Relaxed point defects in KLaSiO4 (Pnma)

Each is one defect in a periodic cell, named by the atoms that it adds and removes. Nearby atoms may have rearranged, and its site needn't be the most stable one. Unless it was free, the lattice is the bulk crystal's, which may come from another functional.

O in place of one Si atom (K16La16O65Si15, charge -6), loosely relaxed in r2SCAN:
112
Lattice="0 -6.8995 -11.0107 0 6.8995 -11.0107 11.8872 -6.8995 0" pbc="T T T"
O 7.576 -3.869 -20.854
O 11.33 -5.185 -19.502
La 9.31 -5.11 -19.47
K 5.558 -3.679 -19.157
La 2.447 -1.149 -19.11
O 0.095 -1.69 -18.633
O 9.477 -7.477 -18.276
O 7.46 -5.127 -17.765
O 4.391 -0.504 -17.651
O 2.062 0.744 -17.727
O 3.792 -3.046 -17.247
K 11.599 -6.563 -16.89
O 6.299 -2.101 -16.916
Si 4.712 -1.793 -16.706
K 0.122 -3.431 -16.601
La 8.567 -1.838 -16.491
La 3.451 -5.261 -16.399
La 3.527 1.43 -16.359
Si 7.281 -5.215 -16.174
O 5.703 -5.253 -15.733
O 8.069 -6.495 -15.479
O 8.024 -3.944 -15.397
O 10.7 -8.311 -15.307
O 4.312 -1.482 -15.147
O 10.345 -1.955 -14.954
O 2.118 -3.87 -14.744
O 2.211 3.065 -14.718
O 11.694 -5.012 -14.62
O 2.083 0.478 -14.51
Si 1.32 -5.12 -13.983
Si 1.318 1.864 -14.019
La 9.501 -5.004 -13.813
K 5.829 -3.428 -13.812
Si 10.57 -8.4 -13.689
K 5.969 0.081 -13.741
K 6.14 -6.857 -13.582
La 2.441 -1.729 -13.641
O 9.293 -9.444 -13.479
Si 10.622 -1.744 -13.371
O 0.123 -1.881 -12.994
O 0.303 5.361 -13.011
O 9.998 -7.077 -12.901
O 9.719 -0.512 -12.75
O 10.018 -3.039 -12.525
O 1.54 -5.063 -12.392
O 1.385 1.96 -12.389
O 7.561 -4.904 -12.315
O 4.049 -7.384 -12.08
O 3.835 -2.952 -12
O 3.798 -0.414 -11.99
O 3.953 3.877 -11.97
O 6.178 -1.696 -11.851
O 6.33 -8.686 -11.662
O 9.866 -11.167 -11.395
Si 4.635 -1.684 -11.307
La 8.636 -9.114 -11.165
Si 4.746 -8.633 -11.241
La 8.393 -1.797 -11.075
K 11.775 -6.804 -10.988
La 3.347 1.763 -10.956
K 11.61 -13.44 -10.819
La 3.328 -5.267 -10.763
Si 7.312 -5.154 -10.723
Si 7.053 1.722 -10.71
K 0.301 3.897 -10.692
K 0.251 -3.461 -10.467
O 5.746 -5.348 -10.327
O 7.926 0.421 -10.176
O 5.504 1.512 -10.234
O 8.237 -6.383 -10.128
O 2.097 -6.955 -9.909
O 7.9 -3.846 -9.864
O 4.626 -1.618 -9.694
O 4.512 -8.62 -9.649
O 10.283 -8.549 -9.561
O 10.142 -1.786 -9.551
O 2.044 0.414 -9.33
O 2.633 -3.7 -9.204
O 2.257 2.957 -9.084
O 11.702 -5.069 -8.876
Si 1.4 1.691 -8.481
K 6.387 -7.326 -8.387
La 9.397 -5.182 -8.333
La 2.696 -1.74 -8.284
K 5.734 -3.753 -8.124
K 6.261 -0.199 -8.136
Si 10.59 -8.555 -7.973
Si 10.398 -1.763 -7.952
O 0.313 -1.66 -7.713
O 9.836 -9.818 -7.224
O 9.891 -7.269 -7.2
O 9.766 -3.097 -7.181
O 1.603 1.512 -6.875
O 7.586 -5.372 -6.835
K 0.641 -3.904 -6.535
O 4.049 -0.454 -6.538
O 3.787 -3.022 -6.314
O 6.237 -1.915 -5.996
Si 4.637 -1.754 -5.687
La 8.549 -1.834 -5.355
K 0.022 -0.177 -5.344
Si 7.416 -5.327 -5.215
O 5.841 -5.204 -4.81
O 8.221 -4.052 -4.551
O 8.083 -6.637 -4.476
O 4.379 -1.534 -4.102
O 2.102 0.483 -3.676
O 11.649 -5.132 -3.438
K 6.026 -3.305 -2.923
La 2.583 -1.679 -2.574
La 9.447 -5.023 -2.422
O 7.203 -4.966 -1.301

O in place of one Si atom (K16La16O65Si15, charge +1, atomic moments summing to 0.9 μB), loosely relaxed in r2SCAN:
112
Lattice="0 -6.8995 -11.0107 0 6.8995 -11.0107 11.8872 -6.8995 0" pbc="T T T"
K 5.948 -3.272 -19.371
La 9.248 -5.17 -19.26
La 2.386 -1.958 -18.958
O 0.184 -1.676 -18.505
O 9.72 -7.323 -18.278
O 1.313 1.592 -17.97
O 7.433 -5.077 -17.881
O 3.932 -3.053 -17.482
O 3.774 -0.498 -17.444
O 6.198 -1.648 -17.202
Si 4.639 -1.735 -16.747
La 8.469 -1.685 -16.579
K 11.734 -6.944 -16.386
La 3.431 -5.225 -16.409
Si 7.272 -5.139 -16.261
O 5.706 -5.198 -15.821
O 8.086 -6.425 -15.603
O 8.037 -3.862 -15.537
O 10.249 -8.705 -15.07
O 4.424 -1.763 -15.149
O 2.075 -3.898 -14.766
O 2.073 0.428 -14.812
O 2.107 2.977 -14.804
O 11.638 -5.154 -14.412
Si 1.34 1.709 -14.051
Si 1.302 -5.173 -14.032
K 6.054 -7.004 -13.825
La 9.366 -5.161 -13.83
K 6.005 -0.033 -13.803
K 5.989 -3.475 -13.728
La 2.53 -1.733 -13.714
Si 10.543 -8.662 -13.476
Si 10.555 -1.683 -13.5
O 0.246 -1.749 -13.116
O 0.249 5.163 -13.103
O 9.79 -7.36 -12.771
O 9.765 -2.969 -12.81
O 9.801 -9.928 -12.702
O 9.844 -0.402 -12.72
O 1.596 1.696 -12.454
O 1.526 -5.172 -12.431
O 7.545 -5.248 -12.365
O 7.513 1.709 -12.331
O 3.899 -7.268 -12.211
O 3.93 -2.914 -12.074
O 3.912 -0.373 -12.094
O 3.734 3.967 -11.913
O 6.26 -1.665 -11.715
O 6.117 -8.657 -11.484
Si 4.52 -8.506 -11.382
Si 4.676 -1.634 -11.327
K 11.851 -3.506 -11.064
La 8.492 -1.681 -11.063
La 8.475 -8.608 -11.048
K 0.203 -6.976 -10.956
La 3.447 -5.014 -10.992
K 0.02 -0.027 -11.012
La 3.417 1.683 -10.958
K 0.041 -3.504 -10.912
Si 7.306 -5.179 -10.763
Si 7.262 1.74 -10.734
O 5.731 -5.116 -10.376
O 5.677 1.803 -10.347
O 8.115 -3.9 -10.077
O 8.052 -10.79 -10.005
O 8.024 -6.464 -9.989
O 7.987 0.461 -9.962
O 4.168 -8.269 -9.715
O 4.446 -1.565 -9.732
O 10.316 -8.64 -9.608
O 10.379 -1.675 -9.589
O 3.114 -7.22 -9.536
O 2.354 -3.738 -9.514
O 2.075 3.025 -9.302
O 2.104 0.46 -9.23
O 11.637 -5.175 -8.898
O 11.712 -12.237 -8.688
Si 1.337 1.74 -8.53
O 1.132 -5.522 -8.298
La 9.352 -5.179 -8.322
K 5.968 -3.355 -8.345
La 2.53 -1.844 -8.304
K 5.81 -6.731 -8.218
K 5.828 0.103 -8.202
Si 10.556 -8.635 -8.004
Si 10.505 -1.696 -7.979
O 0.248 -1.759 -7.618
O 9.784 -9.917 -7.278
O 9.8 -7.348 -7.279
O 9.75 -2.991 -7.283
O 1.605 1.888 -6.936
O 7.49 -5.106 -6.833
O 3.842 -3.075 -6.503
O 3.775 -0.492 -6.45
O 6.152 -1.723 -6.182
Si 4.572 -1.771 -5.769
La 8.408 -1.759 -5.568
K 0.032 0.041 -5.582
K 11.858 -10.291 -5.47
K 11.798 -3.488 -5.467
La 3.466 -5.202 -5.439
Si 7.256 -5.151 -5.232
O 5.665 -5.202 -4.836
O 8.043 -6.425 -4.528
O 7.96 -3.87 -4.456
O 4.379 -1.81 -4.16
O 10.323 -8.536 -4.093
O 2.051 0.436 -3.757
O 11.613 -5.179 -3.435
La 9.375 -5.165 -2.795
K 5.87 -3.527 -2.657
La 2.484 -1.716 -2.75

O in place of one Si atom (K16La16O65Si15, charge -1, atomic moments summing to 0.9 μB), loosely relaxed in r2SCAN:
112
Lattice="0 -6.8995 -11.0107 0 6.8995 -11.0107 11.8872 -6.8995 0" pbc="T T T"
K 0.021 0.049 -21.905
O 4.49 -1.852 -20.718
La 9.275 -5.179 -19.265
La 2.503 -1.591 -19.315
K 5.893 -3.484 -19.245
O 0.206 -1.726 -18.594
O 9.735 -7.355 -18.275
O 1.431 1.562 -17.948
O 7.485 -5.161 -17.834
O 3.863 -3.014 -17.48
O 3.861 -0.421 -17.496
O 6.194 -1.717 -17.176
Si 4.605 -1.723 -16.776
K 0.04 -3.444 -16.553
La 8.45 -1.723 -16.575
K 11.84 -6.977 -16.467
La 3.416 -5.173 -16.47
Si 7.27 -5.176 -16.223
O 5.696 -5.187 -15.827
O 8.051 -6.462 -15.529
O 8.038 -3.895 -15.508
O 4.39 -1.704 -15.169
O 10.3 -8.689 -15.094
O 10.314 -1.691 -15.1
O 2.096 -3.9 -14.76
O 2.099 0.442 -14.788
O 2.114 2.999 -14.774
O 11.65 -5.17 -14.446
Si 1.317 -5.183 -14.046
Si 1.348 1.722 -14.042
La 9.382 -5.177 -13.815
K 5.96 0.009 -13.771
K 5.953 -6.908 -13.748
K 5.911 -3.481 -13.727
La 2.546 -1.741 -13.68
Si 10.562 -8.662 -13.494
Si 10.566 -1.703 -13.497
O 0.255 -1.746 -13.105
O 0.256 5.19 -13.101
O 9.8 -7.367 -12.788
O 9.805 -2.996 -12.784
O 9.804 -0.427 -12.76
O 9.814 -9.94 -12.746
O 1.5 -5.196 -12.447
O 7.54 -5.176 -12.362
O 1.563 1.718 -12.439
O 3.937 -7.423 -12.079
O 3.888 -2.94 -12.036
O 3.886 -0.385 -12.048
O 3.893 3.832 -12.047
O 6.253 -8.693 -11.73
O 6.228 -1.687 -11.711
Si 4.666 -8.688 -11.308
Si 4.639 -1.669 -11.3
La 8.477 -8.647 -11.075
La 8.466 -1.726 -11.084
K 0.002 -0.014 -11.011
K 0.022 3.479 -11.008
La 3.341 -5.245 -10.876
K 0.053 -3.5 -10.925
La 3.43 1.731 -10.948
Si 7.285 -5.185 -10.76
Si 7.292 1.719 -10.738
O 5.718 -5.201 -10.357
O 5.715 1.71 -10.349
O 8.047 -10.804 -9.987
O 8.071 -6.464 -10.043
O 8.047 -3.898 -10.032
O 8.06 0.441 -10.002
O 4.456 -1.585 -9.696
O 10.321 -8.662 -9.592
O 2.289 -6.779 -9.613
O 2.335 -3.572 -9.565
O 10.295 -1.724 -9.59
O 2.067 0.461 -9.282
O 2.072 3.018 -9.271
O 11.617 -5.165 -8.91
O 11.676 -12.084 -8.573
Si 1.324 1.741 -8.535
K 5.934 -6.939 -8.309
La 9.35 -5.175 -8.33
K 5.879 -3.456 -8.32
La 2.513 -1.737 -8.271
K 5.942 0.002 -8.235
Si 10.541 -8.628 -7.989
Si 10.526 -1.731 -7.987
O 0.828 -4.514 -7.895
O 0.225 -1.687 -7.584
O 9.744 -7.354 -7.281
O 9.758 -3.015 -7.262
O 9.794 -9.92 -7.249
O 7.478 -5.175 -6.862
O 1.571 1.718 -6.933
O 3.814 -3.035 -6.485
O 3.869 -0.446 -6.491
O 6.176 -1.776 -6.175
Si 4.59 -1.745 -5.772
La 8.437 -1.758 -5.562
K 0.02 -3.38 -5.457
K 0.003 0.015 -5.539
La 3.459 -5.191 -5.442
Si 7.264 -5.183 -5.26
O 5.681 -5.183 -4.848
O 8.029 -6.459 -4.529
O 8.024 -3.91 -4.52
O 4.379 -1.747 -4.167
O 2.083 0.436 -3.769
O 11.629 -5.17 -3.479
La 9.392 -5.18 -2.823
K 5.944 -3.478 -2.77
La 2.544 -1.704 -2.664
O 7.547 -5.172 -1.327

O in place of one Si atom (K16La16O65Si15, charge -3, atomic moments summing to 0.8 μB), loosely relaxed in r2SCAN:
112
Lattice="0 -6.8995 -11.0107 0 6.8995 -11.0107 11.8872 -6.8995 0" pbc="T T T"
O 4.51 -2 -20.686
La 9.259 -5.183 -19.389
La 2.53 -1.875 -19.307
K 5.972 -3.545 -19.175
O 0.204 -1.884 -18.703
O 9.758 -7.469 -18.36
K 0.472 0.618 -18.146
O 7.404 -5.301 -17.732
O 3.891 -3.069 -17.461
O 3.762 -0.494 -17.452
O 6.155 -1.688 -17.136
Si 4.566 -1.748 -16.734
La 8.436 -1.744 -16.546
La 3.398 -5.161 -16.386
K 0.09 -3.185 -16.363
Si 7.208 -5.199 -16.139
O 5.642 -5.122 -15.705
O 8.023 -3.9 -15.488
O 7.95 -6.461 -15.355
O 10.262 -8.446 -15.061
O 4.35 -1.779 -15.126
O 10.344 -1.685 -15.113
O 2.13 0.414 -14.858
O 2.145 2.991 -14.746
O 2.1 -3.941 -14.621
O 11.671 -5.15 -14.491
Si 1.368 1.664 -14.096
Si 1.29 -5.229 -13.953
La 9.425 -5.231 -13.834
K 5.821 0.044 -13.759
K 5.933 -3.44 -13.689
La 2.491 -1.748 -13.627
Si 10.521 -8.576 -13.475
K 5.798 -6.623 -13.465
Si 10.553 -1.725 -13.503
O 0.208 -1.843 -13.123
O 0.236 5.116 -13.083
O 9.641 -9.841 -12.849
O 9.759 -3.014 -12.823
O 9.789 -0.45 -12.771
O 9.886 -7.297 -12.634
O 1.572 1.567 -12.48
O 1.502 -5.368 -12.364
O 7.606 -5.105 -12.274
O 3.905 3.79 -12.07
O 3.858 -3.055 -11.983
O 3.796 -7.455 -11.901
O 3.805 -0.501 -11.923
O 6.199 -8.625 -11.737
O 6.17 -1.723 -11.689
Si 4.629 -8.734 -11.279
Si 4.596 -1.793 -11.225
K 11.595 -10.625 -11.13
K 11.817 -3.654 -11.082
La 8.423 -1.783 -11.087
La 8.427 -8.606 -11.043
La 3.393 1.672 -10.938
K 0.275 -0.423 -10.811
K 11.876 -0.168 -10.825
Si 7.208 1.703 -10.817
Si 7.211 -5.164 -10.699
La 3.157 -5.263 -10.563
O 5.618 -5.211 -10.411
O 5.645 1.67 -10.361
O 1.96 -3.009 -10.198
O 7.939 -10.794 -10.104
O 7.974 0.402 -10.139
O 7.956 -6.465 -9.971
O 7.929 -3.894 -9.911
O 10.218 -2.004 -9.604
O 4.47 -1.799 -9.612
O 10.228 -8.679 -9.533
O 2.19 -6.929 -9.385
O 2.004 2.899 -9.357
O 11.162 -12.142 -9.132
O 2.194 0.371 -9.091
O 11.642 -5.364 -8.909
Si 1.336 1.644 -8.492
K 5.744 -6.868 -8.265
La 9.361 -5.231 -8.325
K 5.939 -0.047 -8.278
O 3.458 -4.572 -8.056
K 5.908 -3.492 -8.092
La 2.587 -1.987 -8.119
Si 10.501 -1.895 -8.01
Si 10.53 -8.664 -7.941
O 0.228 -1.731 -7.572
O 2.137 -4.349 -7.425
O 9.771 -9.918 -7.165
O 9.762 -7.368 -7.226
O 9.778 -3.135 -7.185
O 1.54 1.851 -6.894
O 7.506 -5.295 -6.849
O 3.937 -0.3 -6.461
O 3.887 -2.817 -6.114
O 6.241 -1.619 -6.036
K 11.829 -6.78 -5.562
La 3.506 -5.109 -5.56
Si 4.674 -1.497 -5.594
K 0.049 -3.384 -5.462
La 8.514 -1.633 -5.547
Si 7.306 -5.197 -5.25
O 5.724 -5.138 -4.85
O 8.103 -3.911 -4.581
O 8.018 -6.474 -4.464
O 4.46 -1.348 -3.995
O 1.972 0.402 -3.767
O 11.596 -5.116 -3.37
K 6.012 -3.293 -2.879
La 9.332 -5.187 -2.799
La 2.524 -1.689 -2.633
O 7.411 -5.164 -1.415

O in place of one Si atom (K16La16O65Si15, charge -5, atomic moments summing to 0.9 μB), loosely relaxed in r2SCAN:
112
Lattice="0 -6.8995 -11.0107 0 6.8995 -11.0107 11.8872 -6.8995 0" pbc="T T T"
K -0.001 0.036 -21.929
O 7.755 -3.841 -20.927
La 9.506 -5.184 -19.606
K 5.794 -3.527 -19.169
La 2.448 -1.223 -19.141
O 11.586 -5.311 -19.038
O 0.153 -1.73 -18.57
O 9.584 -7.457 -18.32
O 7.591 -5.133 -17.871
O 1.904 1.07 -17.856
O 4.158 -0.454 -17.51
O 3.857 -3.026 -17.371
O 6.296 -1.902 -17.068
K 11.715 -6.761 -16.687
Si 4.706 -1.782 -16.72
K 11.866 -10.339 -16.467
La 3.413 -5.18 -16.455
La 8.555 -1.775 -16.532
Si 7.315 -5.182 -16.29
O 5.719 -5.195 -15.909
O 8.043 -6.477 -15.541
O 8.038 -3.919 -15.484
O 10.394 -8.443 -15.105
O 10.424 -2.024 -15.084
O 4.422 -1.682 -15.123
O 2.104 -3.871 -14.758
O 2.132 3.034 -14.758
O 2.134 0.45 -14.662
O 11.676 -5.152 -14.505
Si 1.345 -5.145 -13.999
Si 1.349 1.768 -14.037
La 9.426 -5.145 -13.854
K 5.983 -6.873 -13.764
K 5.922 -3.487 -13.777
K 6.011 0.029 -13.807
La 2.548 -1.722 -13.651
Si 10.581 -8.477 -13.497
Si 10.613 -1.887 -13.48
O 0.288 5.191 -13.061
O 0.256 -1.709 -13.046
O 9.715 -0.66 -12.851
O 9.676 -9.681 -12.848
O 9.889 -7.183 -12.736
O 9.946 -3.157 -12.652
O 1.586 -5.102 -12.413
O 7.514 -5.132 -12.356
O 1.51 1.824 -12.42
O 7.27 1.786 -12.272
O 3.978 -7.351 -12.096
O 3.934 -2.92 -12.048
O 3.892 -0.369 -12.004
O 3.9 3.905 -11.964
O 6.26 -1.686 -11.807
O 6.266 -8.627 -11.731
Si 4.687 -8.591 -11.264
Si 4.697 -1.654 -11.311
La 8.46 -1.695 -11.055
O 10.07 -11.974 -11.022
La 8.476 -8.725 -11.032
K 0.02 0.057 -10.984
La 3.376 1.784 -10.91
K 0.158 3.622 -10.868
La 3.34 -5.158 -10.797
Si 7.29 -5.179 -10.751
K 0.142 -3.428 -10.781
Si 7.096 1.735 -10.663
O 5.736 -5.222 -10.291
O 5.528 1.693 -10.205
O 8.101 -6.46 -10.068
O 8.026 -3.884 -10.009
O 7.815 0.399 -10.001
O 2.243 -6.85 -9.799
O 4.538 -8.593 -9.66
O 4.605 -1.593 -9.7
O 10.339 -8.532 -9.592
O 10.269 -1.781 -9.579
O 2.417 -3.529 -9.505
O 2.082 0.486 -9.245
O 2.15 3.049 -9.142
O 11.663 -5.11 -8.903
Si 1.359 1.771 -8.474
La 9.393 -5.172 -8.332
La 2.587 -1.776 -8.303
K 6.14 -7.021 -8.237
K 5.898 -3.514 -8.22
K 6.02 0.01 -8.117
Si 10.574 -8.566 -7.989
Si 10.477 -1.77 -7.972
O 0.266 -1.687 -7.607
O 9.774 -9.837 -7.318
O 9.843 -7.281 -7.236
O 9.784 -3.087 -7.229
O 1.531 1.671 -6.863
O 7.599 -5.178 -6.814
O 3.908 -0.433 -6.468
O 3.825 -3.012 -6.449
O 6.195 -1.795 -6.106
K 0.195 -3.714 -5.908
Si 4.603 -1.739 -5.737
La 3.454 -5.276 -5.471
La 8.477 -1.79 -5.506
K 11.87 -6.973 -5.383
Si 7.401 -5.208 -5.186
O 5.797 -5.179 -4.835
O 8.103 -6.544 -4.527
O 8.131 -3.914 -4.469
O 4.376 -1.696 -4.133
O 2.118 0.464 -3.705
O 11.658 -5.168 -3.385
K 5.98 -3.424 -2.814
La 2.566 -1.702 -2.618
La 9.536 -5.155 -2.165

K in place of one O atom (K17La16O63Si16, charge +1), loosely relaxed in r2SCAN:
112
Lattice="0 -6.8995 -11.0107 0 6.8995 -11.0107 11.8872 -6.8995 0" pbc="T T T"
O 4.436 -1.745 -20.671
La 9.373 -5.179 -19.606
K 5.963 -3.494 -19.258
La 2.551 -1.749 -19.249
O 0.264 -1.792 -18.654
O 9.859 -7.31 -18.274
O 7.688 -5.18 -17.875
O 3.858 -3.017 -17.526
O 3.828 -0.452 -17.461
O 6.194 -1.732 -17.167
K 10.415 -5.197 -16.777
Si 4.611 -1.751 -16.77
La 8.477 -1.725 -16.61
La 3.436 -5.182 -16.471
K 0.454 -0.483 -16.354
Si 7.348 -5.182 -16.283
O 5.761 -5.184 -15.946
O 8.123 -6.452 -15.536
O 8.123 -3.914 -15.533
O 4.383 -1.786 -15.168
O 10.335 -8.639 -15.134
O 10.338 -1.726 -15.137
O 2.093 -3.901 -14.792
O 2.232 0.444 -14.708
O 2.22 2.989 -14.71
O 11.727 -5.189 -14.558
Si 1.352 -5.185 -14.043
Si 1.395 1.713 -14.035
K 5.949 -6.88 -13.782
K 5.959 -3.482 -13.786
K 5.941 -0.032 -13.798
La 9.395 -5.188 -13.727
La 2.568 -1.781 -13.664
Si 10.581 -8.642 -13.531
Si 10.58 -1.727 -13.533
O 0.28 -1.726 -13.157
O 0.278 5.155 -13.153
O 9.825 -9.917 -12.789
O 9.836 -7.352 -12.791
O 9.829 -3.017 -12.796
O 9.818 -0.456 -12.791
O 1.621 -5.184 -12.445
O 7.518 -5.186 -12.359
O 1.508 1.714 -12.422
O 3.868 -7.344 -11.971
O 3.876 -3.03 -11.976
O 3.868 -0.472 -11.99
O 3.873 3.897 -11.997
O 6.217 -8.617 -11.702
O 6.219 -1.748 -11.704
Si 4.646 -8.63 -11.265
Si 4.649 -1.743 -11.264
La 8.476 -8.629 -11.108
La 8.474 -1.74 -11.102
K 0.078 -6.909 -11.014
K 0.078 -3.466 -11.018
K 0.024 -0.064 -10.981
La 3.414 1.715 -10.996
K 0.015 3.476 -10.992
La 3.419 -5.187 -10.89
Si 7.286 -5.186 -10.751
Si 7.22 1.714 -10.84
O 5.664 1.709 -10.385
O 5.714 -5.186 -10.339
O 7.996 -10.804 -10.121
O 8.005 0.437 -10.124
O 8.066 -6.466 -10.042
O 8.066 -3.904 -10.043
O 4.443 -1.736 -9.659
O 10.308 -8.739 -9.618
O 10.315 -1.652 -9.622
O 2.117 0.441 -9.277
O 2.105 2.997 -9.285
O 2.121 -6.466 -9.185
O 2.122 -3.905 -9.186
O 11.66 -12.085 -8.898
O 11.654 -5.19 -8.908
Si 1.358 1.718 -8.54
K 5.967 -6.918 -8.253
Si 1.359 -5.185 -8.346
La 9.373 -5.187 -8.346
K 5.968 -3.458 -8.25
La 2.553 -1.722 -8.243
K 5.972 0.017 -8.248
Si 10.571 -8.67 -8.019
Si 10.567 -1.703 -8.021
O 0.269 -1.669 -7.651
O 9.767 -7.392 -7.321
O 9.77 -2.983 -7.319
O 9.876 -9.964 -7.248
O 7.538 -5.189 -6.865
O 1.608 1.724 -6.939
O 3.825 -3.016 -6.451
O 3.859 -0.45 -6.515
O 6.193 -1.74 -6.155
Si 4.609 -1.719 -5.759
K 11.827 -6.8 -5.572
K 11.819 -3.569 -5.567
La 8.477 -1.75 -5.594
La 3.5 -5.185 -5.432
K 0.443 -2.998 -5.362
Si 7.317 -5.188 -5.263
O 5.724 -5.185 -4.873
O 8.07 -6.469 -4.534
O 8.073 -3.907 -4.537
O 4.38 -1.685 -4.157
O 2.095 0.431 -3.78
O 11.649 -5.187 -3.403
La 9.384 -5.183 -2.818
K 5.95 -3.43 -2.792
La 2.566 -1.69 -2.652
O 7.459 -5.182 -1.426

K in place of one O atom (K17La16O63Si16, charge +3), loosely relaxed in r2SCAN:
112
Lattice="0 -6.8995 -11.0107 0 6.8995 -11.0107 11.8872 -6.8995 0" pbc="T T T"
La 9.258 -5.308 -19.364
K 5.883 -3.51 -19.26
La 2.451 -1.945 -19.026
O 0.218 -1.737 -18.614
O 9.757 -7.401 -18.274
O 7.443 -5.22 -17.882
O 3.764 -0.415 -17.476
O 3.855 -2.99 -17.448
O 6.169 -1.692 -17.166
Si 4.596 -1.658 -16.744
K 11.86 -6.817 -16.576
La 8.477 -1.735 -16.608
La 3.447 -5.188 -16.404
Si 7.275 -5.186 -16.271
K 11.749 -3.395 -16.249
O 5.7 -5.187 -15.832
O 8.059 -3.886 -15.593
O 8.05 -6.448 -15.531
O 10.345 -8.584 -15.153
O 4.35 -1.645 -15.15
O 2.098 -3.892 -14.746
O 2.037 0.459 -14.703
O 2.022 3.003 -14.621
O 11.574 -5.201 -14.352
Si 1.335 -5.176 -14.03
K 6.027 -3.36 -13.861
Si 1.249 1.699 -13.931
K 5.994 -7.005 -13.82
La 9.306 -5.194 -13.787
K 5.943 0.026 -13.773
La 2.48 -1.707 -13.714
Si 10.529 -8.621 -13.547
Si 10.519 -1.664 -13.499
O 0.216 -1.745 -13.115
O 0.221 5.208 -13.13
O 9.731 -9.919 -12.878
O 9.75 -7.366 -12.795
O 9.758 -2.971 -12.826
O 9.796 -0.396 -12.717
O 1.604 -5.194 -12.426
O 7.416 -5.202 -12.362
O 1.502 1.668 -12.34
O 3.882 -7.193 -12.13
O 3.931 -3.001 -12.106
O 3.832 -0.456 -11.966
O 3.723 4.046 -11.838
O 6.227 -1.699 -11.726
O 6.078 -8.558 -11.331
Si 4.664 -1.723 -11.325
K 11.798 -10.476 -11.205
Si 4.464 -8.427 -11.184
La 3.529 -5.042 -11.179
La 8.455 -8.706 -11.138
La 8.48 -1.741 -11.104
K 11.823 -6.952 -11.002
K 0.005 -6.862 -10.982
K 11.854 -3.45 -11.025
La 3.402 1.739 -10.991
Si 7.227 1.716 -10.782
Si 7.326 -5.206 -10.747
O 5.64 1.725 -10.387
O 5.763 -5.183 -10.227
O 8.157 -6.492 -10.084
O 8.166 -3.95 -10.064
O 7.955 0.411 -10.062
O 7.979 -10.821 -10.014
O 10.332 -8.837 -9.681
O 4.455 -1.851 -9.712
O 3.967 -8.108 -9.65
O 10.335 -1.67 -9.626
O 2.136 -4.008 -9.295
O 2.106 0.393 -9.206
O 2.172 2.953 -9.223
O 11.579 -11.994 -8.898
O 11.686 -5.178 -8.931
K 6.285 -7.323 -8.479
Si 1.361 1.696 -8.498
La 9.446 -5.281 -8.331
K 6.388 -3.216 -8.269
La 2.714 -1.666 -8.273
K 5.902 0.02 -8.26
Si 0.904 -4.286 -8.234
Si 10.595 -8.961 -8.102
K 4.19 -5.322 -8.104
Si 10.519 -1.761 -8.024
O 0.339 -2.639 -7.911
O 9.708 -10.07 -7.294
O 10.233 -7.568 -7.324
O 9.758 -3.067 -7.349
O 7.484 -5.359 -6.925
O 1.515 -4.862 -6.852
O 1.59 1.745 -6.898
O 3.959 -3.065 -6.616
O 3.819 -0.507 -6.479
O 6.205 -1.674 -6.1
Si 4.621 -1.79 -5.773
K 11.833 -3.471 -5.477
La 8.484 -1.725 -5.539
K 0.077 -0.026 -5.452
Si 7.24 -5.237 -5.315
La 3.362 -5.077 -5.192
O 5.652 -5.169 -4.904
O 8.019 -3.943 -4.63
O 7.981 -6.501 -4.539
O 4.294 -1.901 -4.192
O 10.256 -8.487 -4.087
O 2.107 0.448 -3.749
O 11.639 -5.185 -3.386
La 9.328 -5.208 -2.871
K 5.95 -3.414 -2.694
La 2.482 -1.686 -2.666
O 7.483 -5.134 -1.369
